Relaxed surfaces of FeGa (P4/mmm)

Miller indices refer to the conventional cell with roughly a = 2.7 Å, c = 3.6 Å. A slab's termination, or an adsorbate's site, needn't be the most stable one. Unless it was free, the lattice is the bulk crystal's, which may come from another functional.

A (101) slab with F added as an adsorbate (FFe24Ga24, net moment 0.2 μB), relaxed in RPBE with the first 24 atoms held:
49
Lattice="7.9863 0 0 0 9.2459 0 0 0 20.6693" pbc="T T F"
Ga 1.331 2.211 5.547
Ga 3.993 2.211 5.547
Ga 6.655 2.211 5.547
Ga 1.331 6.834 5.547
Ga 3.993 6.834 5.547
Ga 6.655 6.834 5.547
Fe 0 4.481 5.935
Fe 2.662 4.481 5.935
Fe 5.324 4.481 5.935
Fe 0 9.104 5.935
Fe 2.662 9.104 5.935
Fe 5.324 9.104 5.935
Ga 1.331 0.805 7.965
Ga 3.993 0.805 7.965
Ga 6.655 0.805 7.965
Fe 0 3.086 8.004
Fe 2.662 3.086 8.004
Fe 5.324 3.086 8.004
Ga 1.331 5.428 7.965
Ga 3.993 5.428 7.965
Ga 6.655 5.428 7.965
Fe 0 7.709 8.004
Fe 2.662 7.709 8.004
Fe 5.324 7.709 8.004
Fe 5.324 1.544 10.143
Ga 1.331 3.86 10.145
Fe 0.013 1.549 10.239
Fe 2.649 1.549 10.238
Ga 3.999 3.833 10.18
Ga 6.649 3.832 10.181
Fe 2.667 6.175 10.151
Fe 5.324 6.188 10.183
Fe 7.981 6.175 10.151
Ga 1.33 8.469 10.22
Ga 3.985 8.455 10.204
Ga 6.664 8.456 10.205
Fe 5.325 0.142 12.207
Fe 2.698 4.761 12.203
Fe 5.325 4.775 12.232
Fe 7.953 4.759 12.204
Fe 2.706 0.088 12.303
Fe 7.946 0.09 12.307
Ga 1.331 6.936 12.533
Ga 4.018 2.427 12.563
Ga 6.634 2.427 12.566
Ga 1.334 2.608 12.597
Ga 3.996 7.023 12.645
Ga 6.654 7.023 12.642
F 1.337 0.836 13.814
